Relaxed surfaces of Cu5Zn8 (I-43m)

Miller indices refer to the conventional cell with roughly a = 8.9 Å. A slab's termination, or an adsorbate's site, needn't be the most stable one. Unless it was free, the lattice is the bulk crystal's, which may come from another functional.

A (110) slab (20 Cu and 32 Zn atoms), relaxed in RPBE:
52
Lattice="7.7822 0 0 -2.5941 7.3371 0 0 0 25.2328" pbc="T T F"
Zn 3.152 1.351 7.12
Zn 0.224 3.422 7.12
Zn 2.795 3.952 7.149
Zn 5.407 3.78 7.239
Zn 1.761 6.358 7.239
Cu 5.813 1.251 7.294
Cu -0.758 5.898 7.294
Cu 4.299 6.079 7.355
Zn 0.558 0.79 7.655
Cu 1.799 2.544 9.306
Cu 2.734 0.006 9.381
Zn 4.355 2.231 9.388
Cu -0.905 2.579 9.381
Zn 0.652 4.849 9.388
Zn 5.762 5.511 9.418
Zn 3.275 7.269 9.418
Cu 3.3 4.667 9.623
Zn 0.499 0.705 10.513
Zn 5.435 3.722 11.374
Zn 1.698 6.365 11.374
Zn 2.959 1.409 11.538
Zn 0.342 3.259 11.538
Cu 4.315 6.103 11.561
Cu 5.908 1.249 11.684
Cu -0.792 5.987 11.684
Zn 2.862 4.047 12.069
Zn 0.267 0.378 13.164
Cu 4.397 2.318 13.548
Cu 0.72 4.918 13.548
Cu 1.721 2.434 13.672
Zn 5.553 5.077 13.694
Zn 2.936 6.928 13.694
Zn 2.841 0.053 13.859
Zn -0.897 2.696 13.859
Zn 3.093 4.374 14.72
Cu 0.706 0.998 15.61
Zn 5.84 1.181 15.844
Zn 3.168 1.843 15.814
Zn 0.681 3.601 15.814
Zn -0.834 5.9 15.844
Cu 5.328 3.675 15.852
Cu 1.689 6.248 15.852
Cu 4.393 6.212 15.927
Zn 3.152 4.458 17.578
Cu 4.43 2.229 17.939
Cu 1.705 2.411 17.878
Cu 0.625 4.92 17.939
Zn 2.813 0.111 17.993
Zn -0.833 2.689 17.993
Zn 0.201 0.284 18.084
Zn 5.746 5.02 18.113
Zn 2.818 7.09 18.113

A (110) slab with H added as an adsorbate (20 Cu, 1 H and 32 Zn atoms), relaxed in RPBE with the first 35 atoms held:
53
Lattice="7.7822 0 0 -2.5941 7.3371 0 0 0 25.2328" pbc="T T F"
Zn 3.152 1.351 5.87
Zn 0.224 3.422 5.87
Zn 2.795 3.952 5.899
Cu 5.813 1.251 6.044
Zn 5.407 3.78 5.989
Cu -0.758 5.898 6.044
Zn 1.761 6.358 5.989
Cu 4.299 6.079 6.105
Zn 0.558 0.79 6.405
Cu 2.734 0.006 8.131
Zn 4.355 2.231 8.138
Cu 1.799 2.544 8.056
Cu -0.905 2.579 8.131
Zn 0.652 4.849 8.138
Zn 5.762 5.511 8.168
Zn 3.275 7.269 8.168
Cu 3.3 4.667 8.373
Zn 0.499 0.705 9.263
Zn 5.435 3.722 10.124
Zn 1.698 6.365 10.124
Zn 2.959 1.409 10.288
Zn 0.342 3.259 10.288
Cu 4.315 6.103 10.311
Cu 5.908 1.249 10.434
Cu -0.792 5.987 10.434
Zn 2.862 4.047 10.819
Zn 0.267 0.378 11.914
Cu 4.397 2.318 12.298
Cu 0.72 4.918 12.298
Cu 1.721 2.434 12.422
Zn 5.553 5.077 12.444
Zn 2.936 6.928 12.444
Zn 2.841 0.053 12.609
Zn -0.897 2.696 12.609
Zn 3.093 4.374 13.47
Cu 0.609 1.077 14.387
Zn 5.691 1.176 14.456
Zn 0.673 3.651 14.511
Zn 3.079 1.874 14.577
Cu 5.369 3.682 14.565
Zn -0.851 5.953 14.64
Cu 4.385 6.248 14.624
Cu 1.679 6.222 14.666
Zn 3.096 4.541 16.237
Zn -0.863 2.468 16.623
Cu 4.406 2.342 16.673
Cu 1.696 2.441 16.698
Cu 0.512 4.893 16.713
Zn 0.395 0.117 16.8
Zn 2.971 0.17 16.782
Zn 2.98 7.267 16.821
Zn 5.641 4.856 16.853
H 0.678 3.46 17.607

A (110) slab with H added as an adsorbate (20 Cu, 1 H and 32 Zn atoms), relaxed in RPBE with the first 35 atoms held:
53
Lattice="7.7822 0 0 -2.5941 7.3371 0 0 0 25.2328" pbc="T T F"
Zn 3.152 1.351 5.87
Zn 0.224 3.422 5.87
Zn 2.795 3.952 5.899
Cu 5.813 1.251 6.044
Zn 5.407 3.78 5.989
Cu -0.758 5.898 6.044
Zn 1.761 6.358 5.989
Cu 4.299 6.079 6.105
Zn 0.558 0.79 6.405
Cu 2.734 0.006 8.131
Zn 4.355 2.231 8.138
Cu 1.799 2.544 8.056
Cu -0.905 2.579 8.131
Zn 0.652 4.849 8.138
Zn 5.762 5.511 8.168
Zn 3.275 7.269 8.168
Cu 3.3 4.667 8.373
Zn 0.499 0.705 9.263
Zn 5.435 3.722 10.124
Zn 1.698 6.365 10.124
Zn 2.959 1.409 10.288
Zn 0.342 3.259 10.288
Cu 4.315 6.103 10.311
Cu 5.908 1.249 10.434
Cu -0.792 5.987 10.434
Zn 2.862 4.047 10.819
Zn 0.267 0.378 11.914
Cu 4.397 2.318 12.298
Cu 0.72 4.918 12.298
Cu 1.721 2.434 12.422
Zn 5.553 5.077 12.444
Zn 2.936 6.928 12.444
Zn 2.841 0.053 12.609
Zn -0.897 2.696 12.609
Zn 3.093 4.374 13.47
Cu 0.626 1.05 14.318
Zn 5.722 1.163 14.458
Zn 3.121 1.89 14.527
Zn 0.681 3.647 14.575
Cu 5.385 3.69 14.571
Zn -0.85 5.938 14.596
Cu 1.687 6.197 14.691
Cu 4.392 6.212 14.711
Zn 3.017 4.523 16.351
Cu 1.715 2.387 16.615
Cu 4.413 2.36 16.649
Zn -0.834 2.47 16.574
Zn 3.015 0.186 16.677
Zn 0.411 0.18 16.754
Cu 0.434 4.867 16.758
Zn 3.009 7.292 16.835
Zn 5.578 4.813 16.882
H -0.777 4.936 17.892

A (110) slab with H added as an adsorbate (20 Cu, 1 H and 32 Zn atoms), relaxed in RPBE with the first 35 atoms held:
53
Lattice="7.7822 0 0 -2.5941 7.3371 0 0 0 25.2328" pbc="T T F"
Zn 3.152 1.351 5.87
Zn 0.224 3.422 5.87
Zn 2.795 3.952 5.899
Cu 5.813 1.251 6.044
Zn 5.407 3.78 5.989
Cu -0.758 5.898 6.044
Zn 1.761 6.358 5.989
Cu 4.299 6.079 6.105
Zn 0.558 0.79 6.405
Cu 2.734 0.006 8.131
Zn 4.355 2.231 8.138
Cu 1.799 2.544 8.056
Cu -0.905 2.579 8.131
Zn 0.652 4.849 8.138
Zn 5.762 5.511 8.168
Zn 3.275 7.269 8.168
Cu 3.3 4.667 8.373
Zn 0.499 0.705 9.263
Zn 5.435 3.722 10.124
Zn 1.698 6.365 10.124
Zn 2.959 1.409 10.288
Zn 0.342 3.259 10.288
Cu 4.315 6.103 10.311
Cu 5.908 1.249 10.434
Cu -0.792 5.987 10.434
Zn 2.862 4.047 10.819
Zn 0.267 0.378 11.914
Cu 4.397 2.318 12.298
Cu 0.72 4.918 12.298
Cu 1.721 2.434 12.422
Zn 5.553 5.077 12.444
Zn 2.936 6.928 12.444
Zn 2.841 0.053 12.609
Zn -0.897 2.696 12.609
Zn 3.093 4.374 13.47
Cu 0.639 1.02 14.354
Zn 5.732 1.17 14.464
Zn 3.106 1.85 14.55
Cu 5.341 3.668 14.525
Zn 0.708 3.599 14.563
Zn -0.858 5.918 14.645
Cu 1.687 6.215 14.645
Cu 4.371 6.217 14.682
Zn 3.028 4.483 16.298
Cu 4.433 2.337 16.637
Zn -0.835 2.515 16.575
Zn 3.04 0.096 16.707
Cu 1.701 2.354 16.682
Cu 0.475 4.842 16.698
Zn 0.336 0.067 16.778
Zn 5.631 4.785 16.861
Zn 2.984 7.275 16.858
H 1.677 0.936 17.665

A (110) slab with H added as an adsorbate (20 Cu, 1 H and 32 Zn atoms), relaxed in RPBE with the first 35 atoms held:
53
Lattice="7.7822 0 0 -2.5941 7.3371 0 0 0 25.2328" pbc="T T F"
Zn 3.152 1.351 5.87
Zn 0.224 3.422 5.87
Zn 2.795 3.952 5.899
Cu 5.813 1.251 6.044
Zn 5.407 3.78 5.989
Cu -0.758 5.898 6.044
Zn 1.761 6.358 5.989
Cu 4.299 6.079 6.105
Zn 0.558 0.79 6.405
Cu 2.734 0.006 8.131
Zn 4.355 2.231 8.138
Cu 1.799 2.544 8.056
Cu -0.905 2.579 8.131
Zn 0.652 4.849 8.138
Zn 5.762 5.511 8.168
Zn 3.275 7.269 8.168
Cu 3.3 4.667 8.373
Zn 0.499 0.705 9.263
Zn 5.435 3.722 10.124
Zn 1.698 6.365 10.124
Zn 2.959 1.409 10.288
Zn 0.342 3.259 10.288
Cu 4.315 6.103 10.311
Cu 5.908 1.249 10.434
Cu -0.792 5.987 10.434
Zn 2.862 4.047 10.819
Zn 0.267 0.378 11.914
Cu 4.397 2.318 12.298
Cu 0.72 4.918 12.298
Cu 1.721 2.434 12.422
Zn 5.553 5.077 12.444
Zn 2.936 6.928 12.444
Zn 2.841 0.053 12.609
Zn -0.897 2.696 12.609
Zn 3.093 4.374 13.47
Cu 0.639 1.035 14.336
Cu 1.671 6.257 14.53
Zn 5.805 1.149 14.619
Zn 3.135 1.796 14.563
Zn 0.715 3.652 14.587
Cu 5.315 3.66 14.599
Zn -0.83 5.912 14.562
Cu 4.381 6.206 14.681
Zn 3.195 4.364 16.227
Cu 1.677 2.39 16.642
Cu 4.422 2.133 16.661
Zn -0.854 2.782 16.688
Zn 2.679 0.089 16.816
Zn 0.065 0.359 16.817
Cu 0.702 4.952 16.756
Zn 5.767 5.119 16.806
Zn 2.746 6.969 16.868
H 1.215 6.197 17.781

A (110) slab with OH added as an adsorbate (20 Cu, 1 H, 1 O and 32 Zn atoms), relaxed in RPBE with the first 35 atoms held:
54
Lattice="7.7822 0 0 -2.5941 7.3371 0 0 0 25.2328" pbc="T T F"
Zn 3.152 1.351 5.87
Zn 0.224 3.422 5.87
Zn 2.795 3.952 5.899
Cu 5.813 1.251 6.044
Zn 5.407 3.78 5.989
Cu -0.758 5.898 6.044
Zn 1.761 6.358 5.989
Cu 4.299 6.079 6.105
Zn 0.558 0.79 6.405
Cu 2.734 0.006 8.131
Zn 4.355 2.231 8.138
Cu 1.799 2.544 8.056
Cu -0.905 2.579 8.131
Zn 0.652 4.849 8.138
Zn 5.762 5.511 8.168
Zn 3.275 7.269 8.168
Cu 3.3 4.667 8.373
Zn 0.499 0.705 9.263
Zn 5.435 3.722 10.124
Zn 1.698 6.365 10.124
Zn 2.959 1.409 10.288
Zn 0.342 3.259 10.288
Cu 4.315 6.103 10.311
Cu 5.908 1.249 10.434
Cu -0.792 5.987 10.434
Zn 2.862 4.047 10.819
Zn 0.267 0.378 11.914
Cu 4.397 2.318 12.298
Cu 0.72 4.918 12.298
Cu 1.721 2.434 12.422
Zn 5.553 5.077 12.444
Zn 2.936 6.928 12.444
Zn 2.841 0.053 12.609
Zn -0.897 2.696 12.609
Zn 3.093 4.374 13.47
Cu 0.733 0.973 14.334
Zn 3.196 1.823 14.55
Zn 0.652 3.605 14.547
Cu 5.322 3.682 14.636
Zn -0.839 5.885 14.6
Cu 4.396 6.206 14.649
Cu 1.693 6.264 14.578
Zn 5.883 1.165 14.708
Zn 3.143 4.362 16.158
Cu 1.681 2.424 16.621
Zn 2.706 0.114 16.737
Zn 0.105 0.463 16.738
Cu 4.429 2.155 16.697
Cu 0.665 4.956 16.689
Zn -0.848 2.821 16.781
Zn 5.788 5.075 16.912
Zn 2.607 6.933 16.958
O 4.429 6.351 18.033
H 4.568 6.548 18.978

A (110) slab with OH added as an adsorbate (20 Cu, 1 H, 1 O and 32 Zn atoms), relaxed in RPBE with the first 35 atoms held:
54
Lattice="7.7822 0 0 -2.5941 7.3371 0 0 0 25.2328" pbc="T T F"
Zn 3.152 1.351 5.87
Zn 0.224 3.422 5.87
Zn 2.795 3.952 5.899
Cu 5.813 1.251 6.044
Zn 5.407 3.78 5.989
Cu -0.758 5.898 6.044
Zn 1.761 6.358 5.989
Cu 4.299 6.079 6.105
Zn 0.558 0.79 6.405
Cu 2.734 0.006 8.131
Zn 4.355 2.231 8.138
Cu 1.799 2.544 8.056
Cu -0.905 2.579 8.131
Zn 0.652 4.849 8.138
Zn 5.762 5.511 8.168
Zn 3.275 7.269 8.168
Cu 3.3 4.667 8.373
Zn 0.499 0.705 9.263
Zn 5.435 3.722 10.124
Zn 1.698 6.365 10.124
Zn 2.959 1.409 10.288
Zn 0.342 3.259 10.288
Cu 4.315 6.103 10.311
Cu 5.908 1.249 10.434
Cu -0.792 5.987 10.434
Zn 2.862 4.047 10.819
Zn 0.267 0.378 11.914
Cu 4.397 2.318 12.298
Cu 0.72 4.918 12.298
Cu 1.721 2.434 12.422
Zn 5.553 5.077 12.444
Zn 2.936 6.928 12.444
Zn 2.841 0.053 12.609
Zn -0.897 2.696 12.609
Zn 3.093 4.374 13.47
Cu 0.721 0.94 14.423
Zn -0.785 5.82 14.443
Zn 3.164 1.836 14.526
Zn 0.716 3.585 14.523
Cu 5.309 3.633 14.582
Cu 1.719 6.296 14.609
Zn 5.876 1.127 14.702
Cu 4.41 6.181 14.729
Zn 3.222 4.376 16.26
Zn 2.624 0.066 16.637
Cu 4.394 2.133 16.64
Cu 1.686 2.414 16.614
Zn -0.844 2.827 16.611
Cu 0.71 4.925 16.664
Zn 5.876 5.155 16.718
Zn 0.068 0.42 16.965
Zn 2.505 6.831 17.05
O 3.939 7.136 18.41
H 6.311 0.544 18.996

A (110) slab with OH added as an adsorbate (20 Cu, 1 H, 1 O and 32 Zn atoms), relaxed in RPBE with the first 35 atoms held:
54
Lattice="7.7822 0 0 -2.5941 7.3371 0 0 0 25.2328" pbc="T T F"
Zn 3.152 1.351 5.87
Zn 0.224 3.422 5.87
Zn 2.795 3.952 5.899
Cu 5.813 1.251 6.044
Zn 5.407 3.78 5.989
Cu -0.758 5.898 6.044
Zn 1.761 6.358 5.989
Cu 4.299 6.079 6.105
Zn 0.558 0.79 6.405
Cu 2.734 0.006 8.131
Zn 4.355 2.231 8.138
Cu 1.799 2.544 8.056
Cu -0.905 2.579 8.131
Zn 0.652 4.849 8.138
Zn 5.762 5.511 8.168
Zn 3.275 7.269 8.168
Cu 3.3 4.667 8.373
Zn 0.499 0.705 9.263
Zn 5.435 3.722 10.124
Zn 1.698 6.365 10.124
Zn 2.959 1.409 10.288
Zn 0.342 3.259 10.288
Cu 4.315 6.103 10.311
Cu 5.908 1.249 10.434
Cu -0.792 5.987 10.434
Zn 2.862 4.047 10.819
Zn 0.267 0.378 11.914
Cu 4.397 2.318 12.298
Cu 0.72 4.918 12.298
Cu 1.721 2.434 12.422
Zn 5.553 5.077 12.444
Zn 2.936 6.928 12.444
Zn 2.841 0.053 12.609
Zn -0.897 2.696 12.609
Zn 3.093 4.374 13.47
Cu 0.683 1.029 14.284
Zn 5.812 1.169 14.543
Zn 3.165 1.82 14.55
Zn 0.67 3.599 14.556
Cu 5.319 3.68 14.618
Zn -0.843 5.918 14.647
Cu 4.401 6.222 14.644
Cu 1.718 6.228 14.696
Zn 3.071 4.456 16.227
Cu 1.746 2.39 16.619
Zn 0.48 0.217 16.651
Cu 4.447 2.258 16.668
Cu 0.51 4.834 16.692
Zn 3.014 0.101 16.787
Zn -0.795 2.526 16.796
Zn 5.734 4.823 16.964
Zn 3.009 7.302 16.962
O 3.989 5.669 17.934
H 3.74 5.401 18.839

A (110) slab (20 Cu and 32 Zn atoms), relaxed in RPBE with the first 35 atoms held:
52
Lattice="7.7822 0 0 -2.5941 7.3371 0 0 0 25.2328" pbc="T T F"
Zn 3.152 1.351 5.87
Zn 0.224 3.422 5.87
Zn 2.795 3.952 5.899
Cu 5.813 1.251 6.044
Zn 5.407 3.78 5.989
Cu -0.758 5.898 6.044
Zn 1.761 6.358 5.989
Cu 4.299 6.079 6.105
Zn 0.558 0.79 6.405
Cu 2.734 0.006 8.131
Zn 4.355 2.231 8.138
Cu 1.799 2.544 8.056
Cu -0.905 2.579 8.131
Zn 0.652 4.849 8.138
Zn 5.762 5.511 8.168
Zn 3.275 7.269 8.168
Cu 3.3 4.667 8.373
Zn 0.499 0.705 9.263
Zn 5.435 3.722 10.124
Zn 1.698 6.365 10.124
Zn 2.959 1.409 10.288
Zn 0.342 3.259 10.288
Cu 4.315 6.103 10.311
Cu 5.908 1.249 10.434
Cu -0.792 5.987 10.434
Zn 2.862 4.047 10.819
Zn 0.267 0.378 11.914
Cu 4.397 2.318 12.298
Cu 0.72 4.918 12.298
Cu 1.721 2.434 12.422
Zn 5.553 5.077 12.444
Zn 2.936 6.928 12.444
Zn 2.841 0.053 12.609
Zn -0.897 2.696 12.609
Zn 3.093 4.374 13.47
Cu 0.742 0.966 14.363
Zn 3.178 1.847 14.549
Zn 0.694 3.584 14.543
Zn -0.811 5.846 14.484
Zn 5.865 1.174 14.618
Cu 5.307 3.677 14.649
Cu 1.687 6.263 14.553
Cu 4.401 6.213 14.664
Zn 3.236 4.41 16.314
Cu 1.686 2.425 16.61
Zn 2.654 0.076 16.701
Cu 4.417 2.102 16.683
Zn -0.867 2.852 16.728
Cu 0.719 4.951 16.663
Zn 0.007 0.43 16.835
Zn 5.856 5.248 16.818
Zn 2.681 6.964 16.869
